Relaxed structures from a DFT study of interstitial H in amorphous In-Ga-Zn oxide (In:Ga:Zn = 10:1:1)

They can include metastable forms and reference structures, such as a clean host or a free molecule. Learned potentials proposed many of the starting structures, and made any amorphous part.

A periodic cell (Ga6HIn60O105Zn6, charge +1), relaxed in HSE06:
178
Lattice="13.3438 0 0 0 13.3438 0 0 0 13.3438" pbc="T T T"
In 8.313 7.036 0.134
O 1.14 7.778 0.059
O 5.972 0.945 0.23
O 3.266 1.726 0.181
In 11.884 1.516 0.313
O 4.215 5.985 0.308
O 0.348 2.628 0.357
O 6.454 9.208 0.368
O 6.952 5.51 0.533
H 0.546 7.118 0.473
O 9.293 8.999 0.48
Ga 11.156 9.317 0.464
In 3.406 3.924 0.596
O 8.086 12.141 0.672
O 1.204 10.68 0.795
O 11.476 11.137 0.836
O 4.099 11.793 0.755
O 12.935 5.291 1.051
In 6.638 2.937 1.181
O 10.696 2.942 1.277
Ga 1.77 9.027 1.358
In 5.214 10.264 1.642
In 11.123 6.069 1.663
O 11.781 8.104 1.669
O 3.547 8.988 1.694
In 9.936 12.496 1.686
In 4.76 0.185 1.818
Zn 0.323 3.682 1.937
In 5.367 5.869 2.018
O 11.964 0.179 2.13
O 5.043 3.809 2.13
In 13.205 11.743 2.067
O 9.088 6.888 2.195
O 2.198 4.225 2.351
In 9.242 8.858 2.799
O 6.284 1.346 2.893
O 1.337 8.14 2.92
O 5.854 11.919 2.936
O 9.133 0.514 3.043
O 3.244 0.945 3.019
In 9.733 2.523 3.026
O 7.92 3.582 3.047
O 9.434 10.883 2.955
O 10.542 4.816 3.312
O 3.848 6.458 3.385
In 1.742 6.014 3.489
O 6.682 6.275 3.545
O 12.594 10.383 3.531
O 5.47 9.117 3.645
O 0.228 2.775 3.652
In 8.598 5.486 3.796
In 12.722 8.277 3.767
In 3.337 8.707 3.802
O 0.722 12.713 3.771
In 2.555 2.81 3.918
O 13.049 6.136 3.877
In 7.412 13.125 3.904
In 12.5 0.847 4.155
O 3.214 10.782 4.169
O 10.708 8.408 4.297
In 6.324 2.84 4.373
Zn 10.661 10.813 4.409
In 12.21 4.239 4.459
Ga 6.487 7.832 4.479
In 2.75 12.897 4.452
O 8.081 8.685 4.635
O 11.018 2.369 4.672
In 5.304 10.946 4.789
O 4.426 3.512 4.859
O 2.038 4.769 5.246
O 11.584 12.377 5.169
In 4.042 5.709 5.405
O 2.746 7.478 5.369
In 0.077 11.226 5.369
O 7.162 1.157 5.59
O 2.548 1.596 5.639
O 7.119 11.739 5.579
O 8.927 6.265 5.742
Ga 9.54 8.173 5.739
O 0.222 9.089 5.732
O 4.443 12.652 5.773
O 7.401 3.889 5.913
O 5.727 7.082 5.977
O 12.981 1.169 6.215
O 9.852 10.251 6.167
O 1.719 12.212 6.275
O 12.313 4.495 6.495
O 4.677 9.896 6.533
In 3.873 2.818 6.837
Zn 0.829 5.159 6.765
In 8.336 2.236 6.999
In 11.419 2.167 6.992
In 6.978 5.627 6.953
In 1.876 8.247 6.996
In 10.755 12.136 7.134
In 5.97 13.278 7.055
O 9.893 0.682 7.18
In 1.337 0.769 7.175
O 4.634 4.797 7.205
O 10.582 7.675 7.184
In 8.055 10.652 7.199
In 3.357 11.318 7.231
In 10.478 5.551 7.332
In 12.251 8.787 7.391
O 12.511 10.994 7.415
O 9.991 3.497 7.621
O 0.267 7.098 7.643
O 5.463 1.855 7.699
In 5.4 8.49 7.831
O 7.522 8.807 7.928
O 1.974 10.004 8.225
O 3.437 7.667 8.3
O 2.579 1.974 8.353
O 7.01 12.029 8.411
O 1.861 5.026 8.468
O 8.544 5.653 8.474
O 4.353 12.549 8.551
O 6.094 6.652 8.664
O 9.664 11.144 8.727
O 12.197 1.873 9.039
O 7.789 2.563 8.963
In 4.08 5.808 9.021
O 1.204 12.951 9.012
O 11.564 5.516 9.148
In 0.308 11.018 9.256
In 0.273 6.072 9.521
In 7.88 7.425 9.549
O 12.436 9.168 9.483
In 5.755 2.735 9.588
Ga 8.335 4.184 9.619
O 4.885 9.611 9.646
In 3.107 0.289 9.868
In 2.087 3.393 9.875
In 11.521 3.564 9.958
O 4.052 3.968 9.964
In 2.91 9.064 9.985
Zn 8.56 12.142 9.953
In 5.645 11.694 10.146
In 10.525 9.765 10.191
O 12.127 12.129 10.257
In 13.176 0.622 10.362
O 0.226 4.101 10.443
O 9.691 7.895 10.39
O 6.745 4.382 10.5
O 1.661 7.409 10.565
O 4.793 1.277 10.682
O 9.707 4.393 10.791
O 1.696 1.548 10.926
Zn 10.722 6.34 10.931
O 4.505 6.722 11.001
O 1.339 10.238 11.022
O 7.315 13.093 10.97
O 3.737 12.065 11.141
O 6.857 10.286 11.173
O 12.604 6.507 11.482
In 0.069 8.511 11.45
O 9.619 11.116 11.512
O 7.18 7.244 11.63
In 5.579 8.697 11.688
O 11.605 3.064 12.035
In 5.821 5.386 12.047
O 11.768 9.527 12.104
O 3.533 9.025 12.151
In 11.456 12.002 12.214
In 2.834 6.765 12.295
Ga 4.747 1.702 12.42
O 13.119 0.157 12.483
In 13.311 4.5 12.5
O 2.072 4.784 12.48
In 2.802 11.009 12.626
In 7.974 0.459 12.764
O 5.203 3.468 12.759
In 8.027 10.465 12.849
Zn 1.51 1.361 12.87
In 9.771 3.754 12.859
O 10.252 0.227 13.084
O 10.044 5.835 13.132
O 8.175 2.508 13.205

A periodic cell (Ga6HIn60O105Zn6, charge +1), relaxed in r2SCAN:
178
Lattice="13.3438 0 0 0 13.3438 0 0 0 13.3438" pbc="T T T"
O 6.021 0.928 0.23
O 3.316 1.606 0.195
In 8.262 7.014 0.169
In 11.9 1.436 0.335
O 4.17 5.93 0.28
O 0.409 2.493 0.422
O 6.471 9.155 0.366
O 6.915 5.447 0.545
O 9.29 8.974 0.485
Ga 11.148 9.296 0.459
In 3.399 3.848 0.583
O 8.08 12.109 0.679
O 1.194 10.674 0.77
O 4.112 11.807 0.752
O 11.46 11.109 0.858
O 12.803 5.105 0.983
In 6.653 2.964 1.156
Ga 1.749 8.943 1.23
O 10.738 2.901 1.293
O 3.533 8.992 1.642
In 5.221 10.255 1.619
In 11.103 6.035 1.731
O 11.742 8.077 1.67
In 9.933 12.465 1.694
In 4.744 0.206 1.811
Zn 0.243 3.616 1.973
In 5.335 5.845 2.007
In 13.228 11.727 2.049
O 11.955 0.152 2.142
O 5.005 3.768 2.127
O 9.044 6.854 2.229
O 2.138 4.201 2.296
In 9.233 8.844 2.805
O 6.279 1.328 2.894
O 1.316 8.143 2.872
O 5.851 11.91 2.924
O 9.152 0.514 3.043
O 3.222 0.981 3.023
In 9.722 2.532 3.042
O 7.889 3.577 3.026
O 9.375 10.885 2.989
O 3.813 6.455 3.332
O 10.487 4.764 3.352
In 1.704 6.022 3.388
O 12.538 10.399 3.525
O 6.621 6.237 3.591
O 5.448 9.113 3.618
O 0.203 2.753 3.692
In 12.708 8.293 3.73
In 3.29 8.736 3.742
O 12.981 6.112 3.766
O 0.714 12.716 3.773
In 2.548 2.84 3.92
In 8.55 5.465 3.861
In 7.422 13.102 3.883
In 12.468 0.838 4.166
O 3.178 10.806 4.169
O 10.696 8.351 4.307
In 6.32 2.823 4.376
Zn 10.646 10.827 4.403
In 12.193 4.244 4.488
Ga 6.463 7.841 4.471
In 2.739 12.932 4.465
O 8.06 8.691 4.643
O 10.987 2.383 4.735
In 5.287 10.951 4.77
O 4.43 3.537 4.863
O 2.015 4.784 5.177
O 11.547 12.396 5.159
O 2.741 7.484 5.323
In 4.044 5.73 5.362
In 0.081 11.256 5.354
O 7.199 1.162 5.581
O 7.117 11.739 5.577
O 2.537 1.641 5.669
O 0.231 9.118 5.694
O 8.921 6.287 5.792
Ga 9.522 8.194 5.764
O 4.452 12.683 5.755
O 7.476 3.912 5.892
O 5.713 7.112 5.988
O 12.96 1.12 6.231
O 9.876 10.236 6.155
O 1.714 12.257 6.293
O 12.323 4.504 6.54
O 4.644 9.901 6.504
Zn 0.867 5.176 6.713
In 3.873 2.85 6.863
In 1.896 8.3 6.942
In 8.359 2.25 7.014
In 11.453 2.218 7.007
In 6.97 5.641 6.971
In 5.989 13.296 7.045
In 10.765 12.181 7.142
O 9.908 0.737 7.222
In 1.329 0.82 7.216
O 4.67 4.83 7.188
O 10.563 7.721 7.236
In 8.066 10.658 7.183
In 3.361 11.352 7.232
In 10.487 5.611 7.399
In 12.258 8.82 7.362
O 12.518 11.022 7.397
O 0.276 7.087 7.52
O 5.514 1.902 7.673
O 10.072 3.545 7.823
In 5.408 8.511 7.804
O 7.55 8.792 7.894
O 1.965 10.028 8.208
O 3.422 7.69 8.281
O 2.598 2.012 8.408
O 1.903 5.01 8.427
O 7.033 12.04 8.408
O 8.55 5.677 8.508
O 4.37 12.593 8.54
O 6.081 6.675 8.687
O 9.676 11.153 8.709
O 12.32 1.932 9.012
O 7.827 2.56 8.987
In 4.066 5.829 9.005
O 1.21 12.983 9.039
In 0.308 11.05 9.236
O 11.586 5.676 9.261
In 0.32 6.119 9.406
O 12.469 9.159 9.474
In 5.785 2.75 9.589
Ga 8.368 4.19 9.637
In 7.859 7.452 9.573
O 4.893 9.655 9.588
In 3.108 0.323 9.874
In 11.522 3.606 9.904
Zn 8.571 12.132 9.949
In 2.111 3.444 9.969
O 4.095 3.996 9.977
In 2.92 9.076 9.961
In 5.655 11.709 10.143
In 10.544 9.752 10.161
O 12.101 12.162 10.227
In 13.173 0.647 10.399
O 0.205 4.222 10.428
O 6.776 4.392 10.516
O 1.573 7.409 10.499
O 9.657 7.914 10.46
O 4.83 1.269 10.656
O 9.744 4.408 10.82
O 1.684 1.59 10.988
Zn 10.612 6.335 11.025
O 4.425 6.742 10.998
O 1.37 10.325 10.99
O 7.321 13.078 10.967
O 6.883 10.247 11.134
O 3.763 12.121 11.159
In 0.169 8.63 11.538
O 9.617 11.104 11.488
O 7.14 7.199 11.647
In 5.569 8.688 11.68
O 12.458 6.602 11.768
O 11.649 2.939 11.985
In 5.757 5.372 12.027
O 3.554 9.093 12.085
O 11.771 9.564 12.096
In 11.474 11.947 12.207
In 2.746 6.751 12.317
Ga 4.789 1.638 12.406
O 2.115 4.64 12.358
O 13.176 0.066 12.52
In 0.04 4.249 12.522
In 2.801 11.04 12.628
O 5.199 3.422 12.739
H 12.505 6.639 12.738
In 8.003 0.441 12.768
In 8.037 10.437 12.831
Zn 1.557 1.196 12.924
In 9.833 3.722 12.875
O 10.264 0.187 13.072
O 8.208 2.503 13.191
O 10.019 5.826 13.154
O 1.195 7.838 13.243

A periodic cell (Ga6HIn60O105Zn6, charge +1), relaxed in HSE06:
178
Lattice="13.3438 0 0 0 13.3438 0 0 0 13.3438" pbc="T T T"
In 8.28 7.023 0.148
O 6.001 0.942 0.245
O 3.297 1.654 0.185
In 11.887 1.43 0.342
O 4.172 5.946 0.296
O 0.384 2.482 0.433
O 6.46 9.202 0.363
Ga 11.144 9.308 0.447
O 6.91 5.509 0.533
O 9.286 8.974 0.459
In 3.413 3.87 0.592
O 8.09 12.12 0.667
O 1.219 10.69 0.787
O 11.47 11.117 0.844
O 4.121 11.811 0.761
O 12.791 5.103 0.965
In 6.645 2.939 1.177
Ga 1.763 8.954 1.24
O 10.705 2.872 1.288
In 5.221 10.266 1.636
In 11.108 6.04 1.703
O 11.718 8.087 1.671
O 3.541 9.01 1.667
In 9.931 12.464 1.693
In 4.756 0.197 1.828
Zn 0.269 3.627 1.97
In 5.34 5.855 2.009
O 11.959 0.142 2.149
O 5.026 3.789 2.119
In 13.226 11.72 2.06
O 9.069 6.859 2.206
O 2.158 4.196 2.316
In 9.273 8.828 2.795
O 6.277 1.344 2.915
O 1.332 8.136 2.874
O 5.855 11.92 2.94
O 9.132 0.496 3.046
O 3.237 0.962 3.033
In 9.72 2.51 3.042
O 9.433 10.854 2.956
O 7.905 3.573 3.055
O 10.504 4.777 3.327
In 1.723 6.016 3.399
O 3.823 6.452 3.352
O 12.574 10.386 3.53
O 6.651 6.259 3.555
O 5.455 9.122 3.638
O 0.204 2.764 3.691
In 12.726 8.283 3.729
In 8.571 5.479 3.822
O 13.008 6.109 3.764
In 3.302 8.738 3.753
O 0.717 12.71 3.779
In 2.56 2.829 3.923
In 7.407 13.123 3.911
In 12.484 0.837 4.17
O 3.2 10.803 4.181
O 10.722 8.372 4.309
In 6.329 2.832 4.399
Zn 10.659 10.811 4.408
In 12.185 4.241 4.472
Ga 6.477 7.839 4.463
In 2.744 12.913 4.46
O 8.087 8.663 4.617
O 10.997 2.369 4.706
In 5.294 10.953 4.785
O 4.433 3.527 4.862
O 2.025 4.802 5.184
O 11.568 12.382 5.172
O 2.775 7.514 5.346
In 4.036 5.735 5.376
In 0.082 11.241 5.361
O 7.187 1.164 5.609
O 7.116 11.741 5.58
O 2.543 1.636 5.659
Ga 9.538 8.179 5.745
O 0.23 9.109 5.709
O 8.928 6.268 5.767
O 4.448 12.673 5.77
O 7.435 3.895 5.934
O 5.733 7.096 5.975
O 12.974 1.159 6.228
O 9.848 10.242 6.16
O 1.718 12.239 6.286
O 12.304 4.532 6.506
O 4.672 9.915 6.529
Zn 0.846 5.176 6.708
In 3.871 2.846 6.853
In 8.359 2.249 7.026
In 11.438 2.188 7.012
In 6.99 5.648 6.956
In 1.895 8.288 6.957
In 10.753 12.15 7.135
In 5.97 13.295 7.06
O 9.909 0.713 7.211
In 1.338 0.796 7.19
O 4.623 4.827 7.187
O 10.586 7.695 7.2
In 8.052 10.66 7.196
In 3.362 11.341 7.232
In 10.491 5.589 7.386
In 12.263 8.806 7.372
O 12.512 11.008 7.4
O 0.283 7.101 7.554
O 5.473 1.882 7.696
O 10.053 3.528 7.749
In 5.397 8.501 7.811
O 7.524 8.807 7.911
O 1.977 10.017 8.207
O 3.424 7.675 8.294
O 2.583 1.992 8.379
O 1.859 4.999 8.425
O 7.014 12.042 8.409
O 8.553 5.675 8.504
O 4.352 12.573 8.552
O 6.086 6.664 8.665
O 9.666 11.148 8.712
O 12.276 1.93 9.036
O 7.798 2.581 8.979
In 4.08 5.823 9.013
O 1.206 12.975 9.024
O 11.595 5.635 9.246
In 0.311 11.038 9.233
In 0.321 6.113 9.426
O 12.458 9.17 9.471
In 5.761 2.755 9.591
Ga 8.341 4.199 9.643
In 7.854 7.454 9.557
O 4.891 9.634 9.603
In 3.104 0.318 9.872
In 2.085 3.421 9.903
In 11.531 3.603 9.937
O 4.057 3.984 9.949
In 2.922 9.063 9.969
Zn 8.56 12.128 9.96
In 5.641 11.703 10.143
In 10.547 9.756 10.168
O 12.116 12.144 10.236
In 13.168 0.629 10.377
O 9.659 7.915 10.414
O 0.216 4.217 10.455
O 6.746 4.4 10.513
O 1.571 7.408 10.51
O 4.803 1.293 10.67
O 9.731 4.387 10.809
O 1.67 1.586 10.954
Zn 10.609 6.334 10.991
O 4.422 6.724 11.011
O 1.382 10.315 10.978
O 7.32 13.093 10.976
O 6.864 10.282 11.153
O 3.761 12.131 11.168
In 0.178 8.641 11.544
O 9.62 11.098 11.49
O 7.143 7.234 11.629
O 12.443 6.647 11.731
In 5.575 8.708 11.687
O 11.638 2.963 12.005
In 5.764 5.388 12.043
O 3.57 9.104 12.084
O 11.78 9.569 12.093
In 11.465 11.96 12.203
In 2.744 6.742 12.326
Ga 4.776 1.666 12.418
O 2.099 4.668 12.428
O 13.145 0.095 12.491
In 0.051 4.222 12.537
In 2.825 11.035 12.632
H 12.513 6.613 12.694
In 7.988 0.448 12.771
O 5.207 3.442 12.75
In 8.031 10.451 12.833
Zn 1.546 1.232 12.895
In 9.822 3.715 12.878
O 10.259 0.185 13.079
O 10.009 5.811 13.143
O 8.195 2.504 13.209
O 1.219 7.866 13.238

A periodic cell (Ga6HIn60O105Zn6, charge +1), relaxed in r2SCAN:
178
Lattice="13.3438 0 0 0 13.3438 0 0 0 13.3438" pbc="T T T"
O 6.004 0.928 0.188
O 3.315 1.643 0.215
In 8.297 7.005 0.153
In 11.903 1.498 0.317
O 4.207 5.95 0.305
O 0.39 2.6 0.377
O 6.461 9.166 0.353
O 6.948 5.439 0.529
O 9.29 8.953 0.498
Ga 11.151 9.279 0.469
In 3.389 3.892 0.609
O 4.082 11.815 0.734
O 8.067 12.106 0.67
O 1.199 10.678 0.797
O 11.476 11.099 0.847
In 6.646 2.977 1.106
O 12.87 5.191 1.183
Ga 1.758 8.95 1.24
O 10.719 2.936 1.293
In 5.215 10.271 1.599
In 11.07 6.018 1.726
O 3.533 9.012 1.673
In 9.933 12.447 1.663
In 4.696 0.228 1.768
O 11.671 8.106 1.763
Zn 0.243 3.594 1.988
In 5.376 5.875 2.011
In 13.238 11.762 2.032
O 11.952 0.16 2.127
O 5.047 3.794 2.167
O 9.066 6.813 2.245
O 2.138 4.214 2.335
O 6.248 1.332 2.826
In 9.304 8.806 2.828
O 1.305 8.127 2.873
O 5.797 11.923 2.914
O 9.107 0.465 3.001
O 3.203 1.001 3.029
In 9.664 2.47 2.977
O 7.885 3.573 2.954
O 9.417 10.86 2.965
O 3.837 6.472 3.343
O 10.514 4.735 3.409
In 1.735 6.038 3.392
O 12.519 10.489 3.547
O 6.655 6.274 3.576
O 5.449 9.131 3.624
O 0.18 2.711 3.688
In 12.705 8.42 3.715
In 3.299 8.739 3.76
O 0.72 12.72 3.785
In 7.365 13.122 3.848
In 8.548 5.416 3.895
In 2.513 2.846 3.956
O 12.996 6.244 3.972
In 12.466 0.78 4.17
In 6.229 2.878 4.24
O 3.135 10.791 4.253
O 10.722 8.369 4.373
Zn 10.619 10.926 4.421
Ga 6.483 7.865 4.47
In 2.737 12.949 4.474
In 12.056 3.939 4.584
O 8.074 8.722 4.647
O 10.885 2.179 4.677
In 5.273 10.959 4.769
O 4.378 3.551 4.872
H 12.849 6.13 4.942
O 1.996 4.812 5.182
O 2.728 7.487 5.332
O 11.592 12.423 5.278
In 4.042 5.74 5.376
In 0.095 11.241 5.397
O 7.136 1.218 5.501
O 7.096 11.777 5.564
O 2.542 1.634 5.684
O 7.393 4.007 5.728
O 0.236 9.108 5.704
O 4.444 12.698 5.749
O 8.906 6.321 5.79
Ga 9.514 8.217 5.795
O 5.705 7.13 5.976
O 9.824 10.288 6.146
O 13.003 1.404 6.204
O 12.367 5.006 6.274
O 1.694 12.289 6.311
O 4.697 9.936 6.538
Zn 0.926 5.24 6.782
In 8.265 2.342 6.872
In 3.884 2.846 6.877
In 6.97 5.665 6.946
In 1.92 8.319 6.967
In 6.005 13.297 7.025
In 11.267 1.838 7.121
In 1.308 0.843 7.222
O 4.659 4.833 7.197
In 8.003 10.645 7.171
In 3.361 11.368 7.221
In 10.716 12.01 7.228
O 9.709 0.505 7.283
O 10.054 3.479 7.29
In 10.49 5.593 7.292
O 10.538 7.745 7.275
In 12.282 8.76 7.409
O 12.527 10.96 7.441
O 0.338 7.131 7.642
O 5.548 1.907 7.659
In 5.418 8.498 7.815
O 7.56 8.753 7.858
O 1.993 10.047 8.225
O 3.459 7.694 8.272
O 2.603 2.012 8.415
O 7.013 12.022 8.399
O 1.908 5.017 8.478
O 8.573 5.636 8.46
O 4.378 12.605 8.526
O 6.108 6.648 8.691
O 9.625 11.009 8.771
O 7.861 2.636 8.881
In 4.057 5.831 9.018
O 1.189 12.972 9.028
O 12.136 1.808 9.091
O 11.595 5.483 9.097
In 0.315 11.002 9.29
In 0.287 6.087 9.521
In 7.904 7.427 9.546
O 12.479 9.124 9.514
In 5.822 2.733 9.58
Ga 8.365 4.218 9.646
O 4.913 9.637 9.609
In 3.111 0.304 9.861
In 2.153 3.431 10.012
In 11.591 3.568 9.991
O 4.133 3.99 9.983
In 2.928 9.078 9.985
Zn 8.558 12.052 9.981
In 5.654 11.705 10.134
In 10.562 9.69 10.221
O 12.109 12.13 10.249
In 13.197 0.608 10.424
O 0.252 4.102 10.462
O 1.679 7.401 10.512
O 9.695 7.836 10.454
O 4.826 1.277 10.65
O 6.808 4.33 10.576
O 9.762 4.401 10.791
O 7.328 13.088 10.934
O 1.718 1.545 10.988
Zn 10.734 6.307 10.986
O 4.478 6.741 11
O 1.351 10.263 11.036
O 6.925 10.263 11.118
O 3.754 12.088 11.129
O 12.606 6.446 11.501
O 9.64 11.073 11.534
O 7.175 7.202 11.634
In 0.143 8.466 11.575
In 5.603 8.694 11.65
In 5.779 5.382 12.028
O 11.646 3.047 12.061
O 3.596 9.092 12.111
O 11.782 9.483 12.119
In 11.475 11.955 12.221
In 2.804 6.794 12.331
Ga 4.769 1.669 12.394
O 2.115 4.707 12.402
O 13.165 0.096 12.538
In 13.336 4.562 12.562
In 2.78 11.025 12.612
In 7.991 0.429 12.749
O 5.177 3.448 12.76
In 8.042 10.418 12.849
Zn 1.54 1.302 12.927
In 9.796 3.741 12.862
O 10.266 0.206 13.071
O 10.052 5.826 13.144
O 8.202 2.49 13.164
O 1.23 7.816 13.283

A periodic cell (Ga6HIn60O105Zn6, charge +1), relaxed in HSE06:
178
Lattice="13.3438 0 0 0 13.3438 0 0 0 13.3438" pbc="T T T"
In 8.318 7.006 0.14
O 5.988 0.952 0.201
O 3.305 1.696 0.209
In 11.894 1.5 0.325
O 4.223 5.974 0.319
O 6.446 9.218 0.347
O 0.365 2.599 0.396
O 6.952 5.484 0.522
O 9.28 8.948 0.476
Ga 11.144 9.284 0.459
In 3.401 3.922 0.626
O 4.089 11.829 0.735
O 8.08 12.112 0.65
O 1.226 10.702 0.806
O 11.486 11.102 0.817
In 6.636 2.968 1.116
O 12.854 5.184 1.187
Ga 1.773 8.968 1.247
O 10.686 2.909 1.292
In 5.213 10.293 1.609
In 11.079 6.023 1.729
O 3.542 9.039 1.692
In 9.932 12.438 1.659
In 4.697 0.23 1.777
O 11.652 8.115 1.765
Zn 0.25 3.597 2.004
In 5.383 5.886 2.016
In 13.239 11.759 2.033
O 11.95 0.141 2.129
O 5.064 3.815 2.162
O 9.089 6.814 2.237
O 2.144 4.21 2.358
O 6.234 1.344 2.846
In 9.327 8.793 2.814
O 1.328 8.125 2.87
O 9.469 10.83 2.93
O 5.793 11.933 2.928
O 9.068 0.44 2.984
O 3.209 0.986 3.037
In 9.639 2.432 2.96
O 7.889 3.567 2.973
O 10.522 4.744 3.406
In 1.746 6.039 3.4
O 3.843 6.468 3.358
O 6.679 6.291 3.55
O 12.573 10.474 3.537
O 5.454 9.141 3.643
O 0.161 2.714 3.71
In 12.728 8.418 3.712
In 3.311 8.745 3.765
O 0.718 12.723 3.79
In 8.561 5.423 3.87
O 13.015 6.278 3.949
In 7.341 13.139 3.871
In 2.511 2.837 3.956
In 12.458 0.757 4.18
In 6.227 2.889 4.25
O 3.155 10.793 4.258
O 10.745 8.441 4.375
Zn 10.636 10.865 4.421
Ga 6.491 7.865 4.463
In 2.737 12.933 4.469
O 10.869 2.134 4.628
In 12.002 3.886 4.602
O 8.095 8.694 4.621
In 5.273 10.963 4.782
O 4.372 3.538 4.867
H 12.82 6.095 4.896
O 2.003 4.836 5.181
O 11.599 12.379 5.272
In 4.033 5.745 5.385
O 2.766 7.521 5.351
In 0.098 11.227 5.398
O 7.134 1.228 5.522
O 7.084 11.786 5.573
O 2.526 1.636 5.674
O 7.361 4.01 5.745
O 0.241 9.106 5.718
O 8.919 6.31 5.771
Ga 9.529 8.214 5.777
O 4.436 12.696 5.762
O 5.722 7.118 5.966
O 12.97 1.375 6.236
O 12.349 5.036 6.216
O 9.783 10.286 6.157
O 1.699 12.269 6.303
O 4.72 9.95 6.561
Zn 0.901 5.247 6.763
In 8.272 2.365 6.853
In 3.876 2.84 6.86
In 6.997 5.684 6.929
In 1.921 8.309 6.979
In 5.991 13.297 7.035
In 1.308 0.815 7.197
In 11.266 1.805 7.201
O 10.072 3.461 7.194
O 4.609 4.828 7.19
O 10.565 7.726 7.238
In 7.987 10.65 7.193
In 3.363 11.358 7.222
In 10.712 11.974 7.215
O 9.733 0.472 7.306
In 10.5 5.581 7.288
In 12.293 8.75 7.416
O 12.525 10.945 7.444
O 5.504 1.888 7.673
O 0.344 7.136 7.661
In 5.407 8.488 7.819
O 7.533 8.767 7.88
O 2.006 10.034 8.224
O 3.46 7.677 8.282
O 2.588 1.984 8.381
O 7 12.029 8.402
O 1.864 5 8.464
O 8.582 5.635 8.454
O 4.367 12.585 8.536
O 6.116 6.635 8.668
O 7.837 2.671 8.843
O 9.626 11.001 8.779
In 4.072 5.823 9.021
O 1.191 12.961 9.017
O 11.616 5.439 9.08
O 12.116 1.818 9.151
In 0.321 10.987 9.287
In 0.297 6.079 9.531
In 7.899 7.43 9.534
O 12.475 9.13 9.509
In 5.801 2.743 9.568
Ga 8.348 4.227 9.65
O 4.911 9.615 9.62
In 3.119 0.296 9.859
In 2.128 3.4 9.928
O 4.094 3.977 9.95
In 11.616 3.58 10.05
In 2.93 9.064 9.99
Zn 8.56 12.049 9.99
In 5.65 11.693 10.132
In 10.569 9.686 10.229
O 12.132 12.11 10.265
In 13.209 0.582 10.415
O 9.7 7.832 10.41
O 0.28 4.102 10.5
O 1.684 7.397 10.523
O 6.783 4.335 10.565
O 4.811 1.306 10.659
O 9.752 4.385 10.789
O 7.335 13.09 10.948
O 1.719 1.536 10.957
Zn 10.734 6.31 10.976
O 4.48 6.723 11.009
O 1.367 10.251 11.025
O 6.916 10.28 11.124
O 3.764 12.094 11.134
O 12.609 6.443 11.482
O 9.651 11.061 11.538
O 7.181 7.228 11.623
In 0.154 8.464 11.575
In 5.611 8.708 11.658
In 5.793 5.398 12.041
O 11.644 3.093 12.098
O 3.611 9.097 12.108
O 11.78 9.439 12.113
In 11.459 11.982 12.217
In 2.812 6.796 12.343
Ga 4.76 1.704 12.401
O 13.134 0.129 12.515
O 2.099 4.758 12.496
In 0.001 4.579 12.586
In 2.804 11.021 12.609
In 7.976 0.439 12.755
O 5.185 3.475 12.772
In 8.037 10.428 12.844
Zn 1.534 1.363 12.901
In 9.787 3.743 12.873
O 10.26 0.213 13.078
O 10.049 5.817 13.149
O 8.191 2.496 13.178
O 1.254 7.85 13.276
